Relaxed structures from a DFT study of Rh(acac)(CO)2 adsorbed on Al/Rh-terminated RhAl(110)

They can include metastable forms and reference structures, such as a clean host or a free molecule. Learned potentials proposed many of the starting structures, and made any amorphous part.

A slab (Al56C7H7O4Rh57), relaxed in rev-vdW-DF2 with the first 56 atoms held:
131
Lattice="14.6469 0 0 -4.8823 12.0831 0 0 0 25" pbc="T T F"
Al 3.662 0 6
Al 10.985 0 6
Rh 1.221 0.863 6
Rh 8.544 0.863 6
Al 6.103 1.726 6
Al 13.426 1.726 6
Rh 3.662 2.589 6
Rh 10.985 2.589 6
Al 1.221 3.452 6
Al 8.544 3.452 6
Rh -1.221 4.315 6
Rh 6.103 4.315 6
Al 3.662 5.178 6
Al 10.985 5.178 6
Rh 1.221 6.042 6
Rh 8.544 6.042 6
Al -1.221 6.905 6
Al 6.103 6.905 6
Rh 3.662 7.768 6
Rh 10.985 7.768 6
Al 1.221 8.631 6
Al 8.544 8.631 6
Rh -1.221 9.494 6
Rh 6.103 9.494 6
Al -3.662 10.357 6
Al 3.662 10.357 6
Rh 1.221 11.22 6
Rh 8.544 11.22 6
Al 0 0 8.114
Al 7.323 0 8.114
Rh 4.882 0.863 8.114
Rh 12.206 0.863 8.114
Al 2.441 1.726 8.114
Al 9.765 1.726 8.114
Rh 0 2.589 8.114
Rh 7.323 2.589 8.114
Al 4.882 3.452 8.114
Al 12.206 3.452 8.114
Rh 2.441 4.315 8.114
Rh 9.765 4.315 8.114
Al 0 5.178 8.114
Al 7.323 5.178 8.114
Rh -2.441 6.042 8.114
Rh 4.882 6.042 8.114
Al 2.441 6.905 8.114
Al 9.765 6.905 8.114
Rh 0 7.768 8.114
Rh 7.323 7.768 8.114
Al -2.441 8.631 8.114
Al 4.882 8.631 8.114
Rh 2.441 9.494 8.114
Rh 9.765 9.494 8.114
Al 0 10.357 8.114
Al 7.323 10.357 8.114
Rh -2.441 11.22 8.114
Rh 4.882 11.22 8.114
Al 3.66 0.01 10.216
Rh 1.206 0.872 10.165
Rh 8.547 0.859 10.183
Al 6.111 1.736 10.227
Al 13.419 1.722 10.234
Rh 3.662 2.593 10.163
Rh 10.984 2.587 10.181
Al 1.223 3.447 10.23
Al 8.547 3.455 10.239
Rh -1.226 4.309 10.176
Rh 6.11 4.316 10.176
Al 3.668 5.176 10.229
Al 10.982 5.181 10.239
Rh 8.546 6.043 10.184
Rh 1.208 6.056 10.184
Al -1.241 6.893 10.242
Al 6.106 6.907 10.235
Rh 3.642 7.799 10.203
Rh 10.991 7.772 10.193
Al 1.221 8.635 10.239
Al 8.547 8.626 10.241
Rh -1.203 9.455 10.231
Rh 6.098 9.495 10.186
Al -3.658 10.348 10.231
Rh 1.244 11.196 10.2
Rh 8.542 11.212 10.181
Al 6.1 12.079 10.241
Al 3.667 10.36 10.275
Rh 4.891 0.908 12.212
Rh 12.2 0.856 12.242
Rh -0.004 2.578 12.241
Rh 7.329 2.599 12.245
Rh 2.453 4.298 12.228
Rh 9.768 4.316 12.246
Rh 4.904 6.039 12.231
Rh 12.193 6.047 12.246
Rh 7.325 7.766 12.247
Rh 9.786 9.486 12.249
Rh -2.474 11.262 12.198
Rh 0.039 7.645 12.349
Al -0.051 10.454 12.304
Rh 4.886 11.221 12.262
Al 7.329 0.033 12.41
Al 14.629 0.004 12.399
Al 2.443 1.736 12.402
Al 9.762 1.738 12.419
Al 12.204 3.446 12.415
Al 4.893 3.467 12.426
Al 0.006 5.102 12.375
Al 7.336 5.178 12.436
Al 2.511 6.837 12.365
Al 9.768 6.907 12.41
Al 4.9 8.624 12.428
Rh 2.423 9.477 12.441
Al 7.34 10.346 12.415
Al -2.401 8.661 12.708
C 0.234 7.35 14.277
Rh 0.289 9.36 14.445
C 2.307 9.397 14.463
O -1.893 9.147 14.629
H 10.092 9.557 14.678
O 0.259 6.632 15.218
O 3.02 9.387 15.403
C -2.592 9.923 15.441
O 0.267 11.097 15.583
C 10.637 9.504 15.651
H 4.227 1.645 15.835
H 10.6 8.45 15.966
C -2.101 11.064 16.057
C -0.79 11.624 16.054
H 10.116 10.134 16.38
H -2.834 11.619 16.643
C 4.278 0.907 16.655
H 5.274 0.987 17.106
H 3.5 1.156 17.386

A slab (Al56C7H7O4Rh57), relaxed in rev-vdW-DF2 with the first 56 atoms held:
131
Lattice="14.6469 0 0 -4.8823 12.0831 0 0 0 25" pbc="T T F"
Al 3.662 0 6
Al 10.985 0 6
Rh 1.221 0.863 6
Rh 8.544 0.863 6
Al 6.103 1.726 6
Al 13.426 1.726 6
Rh 3.662 2.589 6
Rh 10.985 2.589 6
Al 1.221 3.452 6
Al 8.544 3.452 6
Rh -1.221 4.315 6
Rh 6.103 4.315 6
Al 3.662 5.178 6
Al 10.985 5.178 6
Rh 1.221 6.042 6
Rh 8.544 6.042 6
Al -1.221 6.905 6
Al 6.103 6.905 6
Rh 3.662 7.768 6
Rh 10.985 7.768 6
Al 1.221 8.631 6
Al 8.544 8.631 6
Rh -1.221 9.494 6
Rh 6.103 9.494 6
Al -3.662 10.357 6
Al 3.662 10.357 6
Rh 1.221 11.22 6
Rh 8.544 11.22 6
Al 0 0 8.114
Al 7.323 0 8.114
Rh 4.882 0.863 8.114
Rh 12.206 0.863 8.114
Al 2.441 1.726 8.114
Al 9.765 1.726 8.114
Rh 0 2.589 8.114
Rh 7.323 2.589 8.114
Al 4.882 3.452 8.114
Al 12.206 3.452 8.114
Rh 2.441 4.315 8.114
Rh 9.765 4.315 8.114
Al 0 5.178 8.114
Al 7.323 5.178 8.114
Rh -2.441 6.042 8.114
Rh 4.882 6.042 8.114
Al 2.441 6.905 8.114
Al 9.765 6.905 8.114
Rh 0 7.768 8.114
Rh 7.323 7.768 8.114
Al -2.441 8.631 8.114
Al 4.882 8.631 8.114
Rh 2.441 9.494 8.114
Rh 9.765 9.494 8.114
Al 0 10.357 8.114
Al 7.323 10.357 8.114
Rh -2.441 11.22 8.114
Rh 4.882 11.22 8.114
Rh 8.547 0.862 10.178
Al 6.115 1.726 10.226
Al 13.401 1.718 10.237
Rh 3.648 2.612 10.194
Rh 10.973 2.59 10.175
Al 1.224 3.454 10.238
Al 8.537 3.451 10.233
Rh -1.217 4.303 10.178
Rh 6.098 4.315 10.181
Al 10.974 5.183 10.226
Rh 1.247 6.006 10.198
Rh 8.536 6.043 10.177
Al -1.219 6.904 10.223
Al 6.1 6.903 10.239
Rh 3.667 7.761 10.182
Rh 10.973 7.784 10.177
Al 1.234 8.623 10.226
Al 8.54 8.635 10.241
Rh -1.231 9.518 10.18
Rh 6.106 9.493 10.18
Al 3.668 10.354 10.235
Rh 1.233 11.211 10.167
Rh 8.561 11.222 10.207
Al -1.219 12.071 10.241
Al 6.101 12.078 10.23
Rh 1.201 0.862 10.262
Al 3.668 5.184 10.272
Al -3.653 10.37 10.274
Rh 4.929 0.853 12.206
Rh 12.178 0.853 12.235
Rh 7.328 2.586 12.244
Rh 9.743 4.317 12.238
Rh 12.181 6.043 12.223
Rh 0.023 7.772 12.219
Rh 7.317 7.762 12.243
Rh 2.462 9.483 12.244
Rh 4.882 11.219 12.242
Al 2.514 1.671 12.252
Rh -0.125 2.695 12.332
Rh 4.891 6.047 12.26
Al -2.4 8.559 12.344
Rh 9.762 9.498 12.26
Al 9.748 1.725 12.427
Al 4.918 3.459 12.405
Al 12.12 3.477 12.383
Rh 2.43 4.312 12.445
Al 7.32 5.172 12.428
Al -0.044 5.268 12.371
Al 2.449 6.915 12.439
Al 9.75 6.889 12.397
Al 4.888 8.639 12.43
Al 0.077 10.324 12.358
Al 7.307 10.356 12.39
Al 2.469 12.073 12.42
Rh -2.352 11.094 12.459
Al -0.025 0.087 12.596
C -0.301 2.927 14.281
O 0.684 0.237 14.395
Rh 1.597 2.289 14.393
H 9.699 9.694 14.406
C 2.321 4.171 14.461
C -3.369 11.228 14.486
C -1.952 11.312 14.699
C 10.569 10.013 15.038
H -1.508 10.356 14.991
C 3.714 0.344 15.202
O 3.355 1.554 15.249
O -0.964 3.186 15.226
H -3.407 9.157 15.176
O 2.542 4.804 15.433
H 0.584 11.169 15.488
H 5.723 0.847 15.756
C 5.021 0.012 15.874
H 10.124 10.29 16.011
H -0.051 11.961 16.953

A slab (Al56C7H7O4Rh57), relaxed in rev-vdW-DF2 with the first 56 atoms held:
131
Lattice="14.6469 0 0 -4.8823 12.0831 0 0 0 25" pbc="T T F"
Al 3.662 0 6
Al 10.985 0 6
Rh 1.221 0.863 6
Rh 8.544 0.863 6
Al 6.103 1.726 6
Al 13.426 1.726 6
Rh 3.662 2.589 6
Rh 10.985 2.589 6
Al 1.221 3.452 6
Al 8.544 3.452 6
Rh -1.221 4.315 6
Rh 6.103 4.315 6
Al 3.662 5.178 6
Al 10.985 5.178 6
Rh 1.221 6.042 6
Rh 8.544 6.042 6
Al -1.221 6.905 6
Al 6.103 6.905 6
Rh 3.662 7.768 6
Rh 10.985 7.768 6
Al 1.221 8.631 6
Al 8.544 8.631 6
Rh -1.221 9.494 6
Rh 6.103 9.494 6
Al -3.662 10.357 6
Al 3.662 10.357 6
Rh 1.221 11.22 6
Rh 8.544 11.22 6
Al 0 0 8.114
Al 7.323 0 8.114
Rh 4.882 0.863 8.114
Rh 12.206 0.863 8.114
Al 2.441 1.726 8.114
Al 9.765 1.726 8.114
Rh 0 2.589 8.114
Rh 7.323 2.589 8.114
Al 4.882 3.452 8.114
Al 12.206 3.452 8.114
Rh 2.441 4.315 8.114
Rh 9.765 4.315 8.114
Al 0 5.178 8.114
Al 7.323 5.178 8.114
Rh -2.441 6.042 8.114
Rh 4.882 6.042 8.114
Al 2.441 6.905 8.114
Al 9.765 6.905 8.114
Rh 0 7.768 8.114
Rh 7.323 7.768 8.114
Al -2.441 8.631 8.114
Al 4.882 8.631 8.114
Rh 2.441 9.494 8.114
Rh 9.765 9.494 8.114
Al 0 10.357 8.114
Al 7.323 10.357 8.114
Rh -2.441 11.22 8.114
Rh 4.882 11.22 8.114
Rh 1.195 0.899 10.209
Rh 8.551 0.864 10.178
Al 6.111 1.721 10.231
Rh 3.653 2.608 10.194
Rh 10.989 2.587 10.18
Al 1.22 3.45 10.237
Al 8.545 3.451 10.234
Rh -1.199 4.29 10.207
Rh 6.106 4.317 10.178
Al 3.679 5.181 10.245
Al 10.973 5.175 10.226
Rh 1.23 6.033 10.22
Rh 8.54 6.04 10.177
Al 6.105 6.905 10.235
Rh 3.66 7.769 10.177
Rh 10.975 7.772 10.168
Al 8.538 8.631 10.237
Rh -1.204 9.471 10.186
Rh 6.101 9.492 10.179
Al -3.669 10.361 10.231
Al 3.665 10.36 10.238
Rh 1.231 11.211 10.174
Rh 8.542 11.223 10.183
Al -1.216 12.078 10.228
Al 6.105 12.081 10.24
Al 13.42 1.72 10.269
Al -1.223 6.914 10.251
Al 1.215 8.63 10.271
Rh 4.904 0.852 12.228
Rh 7.333 2.587 12.24
Rh 9.753 4.31 12.243
Rh 4.894 6.048 12.243
Rh 12.157 6.04 12.212
Rh 7.318 7.763 12.243
Rh 9.752 9.493 12.245
Rh -2.444 11.205 12.225
Rh 4.887 11.222 12.245
Rh 12.2 0.852 12.256
Al -0.035 5.237 12.297
Al -2.486 8.649 12.348
Rh 2.455 9.503 12.253
Al 7.34 0.009 12.424
Al 2.49 1.639 12.367
Al 9.759 1.724 12.431
Al 4.944 3.431 12.393
Al 12.158 3.443 12.389
Rh 2.504 4.24 12.369
Al 7.333 5.174 12.428
Al 2.467 6.92 12.351
Al 9.734 6.904 12.409
Rh -0.044 7.786 12.394
Al 4.896 8.642 12.419
Al 7.317 10.342 12.426
Al -0.002 10.38 12.384
Al 9.766 12.053 12.425
Rh -0.002 2.583 12.46
C 2.64 3.857 14.319
C -0.026 2.598 14.443
Rh 0.755 4.499 14.475
C -0.339 7.578 14.751
H -0.703 8.588 14.96
O -1.085 5.307 15.149
C -1.307 6.554 15.123
C 1.037 7.391 15.147
O 3.352 3.533 15.207
O 1.623 6.264 15.22
H 1.474 9.514 15.221
H -2.933 7.991 15.318
O -0.292 2.001 15.424
H 11.242 6.261 15.496
H 2.881 8.435 15.519
C -2.625 7.006 15.696
C 1.805 8.572 15.678
H -2.502 7.088 16.79
H 1.625 8.631 16.766

A slab (Al56C7H7O4Rh57), relaxed in rev-vdW-DF2 with the first 56 atoms held:
131
Lattice="14.6469 0 0 -4.8823 12.0831 0 0 0 25" pbc="T T F"
Al 3.662 0 6
Al 10.985 0 6
Rh 1.221 0.863 6
Rh 8.544 0.863 6
Al 6.103 1.726 6
Al 13.426 1.726 6
Rh 3.662 2.589 6
Rh 10.985 2.589 6
Al 1.221 3.452 6
Al 8.544 3.452 6
Rh -1.221 4.315 6
Rh 6.103 4.315 6
Al 3.662 5.178 6
Al 10.985 5.178 6
Rh 1.221 6.042 6
Rh 8.544 6.042 6
Al -1.221 6.905 6
Al 6.103 6.905 6
Rh 3.662 7.768 6
Rh 10.985 7.768 6
Al 1.221 8.631 6
Al 8.544 8.631 6
Rh -1.221 9.494 6
Rh 6.103 9.494 6
Al -3.662 10.357 6
Al 3.662 10.357 6
Rh 1.221 11.22 6
Rh 8.544 11.22 6
Al 0 0 8.114
Al 7.323 0 8.114
Rh 4.882 0.863 8.114
Rh 12.206 0.863 8.114
Al 2.441 1.726 8.114
Al 9.765 1.726 8.114
Rh 0 2.589 8.114
Rh 7.323 2.589 8.114
Al 4.882 3.452 8.114
Al 12.206 3.452 8.114
Rh 2.441 4.315 8.114
Rh 9.765 4.315 8.114
Al 0 5.178 8.114
Al 7.323 5.178 8.114
Rh -2.441 6.042 8.114
Rh 4.882 6.042 8.114
Al 2.441 6.905 8.114
Al 9.765 6.905 8.114
Rh 0 7.768 8.114
Rh 7.323 7.768 8.114
Al -2.441 8.631 8.114
Al 4.882 8.631 8.114
Rh 2.441 9.494 8.114
Rh 9.765 9.494 8.114
Al 0 10.357 8.114
Al 7.323 10.357 8.114
Rh -2.441 11.22 8.114
Rh 4.882 11.22 8.114
Al 3.664 0.005 10.232
Al 10.981 0 10.241
Rh 1.223 0.86 10.166
Rh 8.545 0.865 10.181
Al 6.107 1.73 10.238
Al 13.421 1.721 10.229
Rh 3.673 2.583 10.171
Rh 10.984 2.595 10.182
Al 1.227 3.444 10.223
Al 8.544 3.454 10.239
Rh -1.242 4.348 10.213
Rh 6.106 4.32 10.181
Al 3.669 5.18 10.228
Rh 8.542 6.042 10.181
Rh 1.197 6.071 10.213
Al -1.221 6.905 10.235
Al 6.1 6.907 10.239
Rh 10.999 7.74 10.202
Rh 3.655 7.769 10.183
Al 8.535 8.635 10.233
Rh -1.198 9.469 10.204
Rh 6.096 9.493 10.182
Al -3.668 10.363 10.229
Al 3.66 10.358 10.241
Rh 1.223 11.22 10.181
Rh 8.533 11.225 10.175
Al 10.976 5.174 10.257
Al 1.226 8.636 10.26
Rh 4.885 0.872 12.245
Rh 12.2 0.863 12.249
Rh 0 2.554 12.212
Rh 7.327 2.596 12.244
Rh 2.475 4.304 12.211
Rh 9.759 4.316 12.249
Rh 4.88 6.045 12.246
Rh 7.314 7.776 12.244
Rh 9.742 9.508 12.227
Rh -2.446 11.243 12.23
Rh 4.877 11.22 12.246
Al 0.057 5.097 12.346
Rh 2.441 9.499 12.251
Al 7.324 0.017 12.42
Al 2.445 1.73 12.412
Al 9.765 1.719 12.422
Al 12.204 3.431 12.41
Al 4.898 3.453 12.42
Al 7.309 5.187 12.426
Rh 12.173 6.102 12.413
Al 2.462 6.899 12.408
Al 9.712 6.927 12.396
Rh -0.041 7.807 12.424
Al 4.884 8.631 12.425
Al -2.503 8.719 12.363
Al -0.005 10.409 12.401
Al 7.311 10.366 12.434
Al 9.758 12.076 12.42
C 12.007 6.358 14.373
C -0.201 8.018 14.391
Rh -0.63 6.018 14.497
H 13.235 1.587 15.308
O -1.2 4.224 15.311
O 1.231 5.863 15.344
O 11.28 6.555 15.28
O -0.113 8.756 15.305
H 3.749 5.09 15.369
C -0.382 3.378 15.834
C 1.698 4.779 15.858
C 0.988 3.585 16.059
C 13.629 2.071 16.218
C 3.143 4.867 16.263
H 1.54 2.757 16.502
H -0.312 1.393 16.712
H 3.503 3.942 16.726
H 12.772 2.261 16.88
H 3.277 5.708 16.96
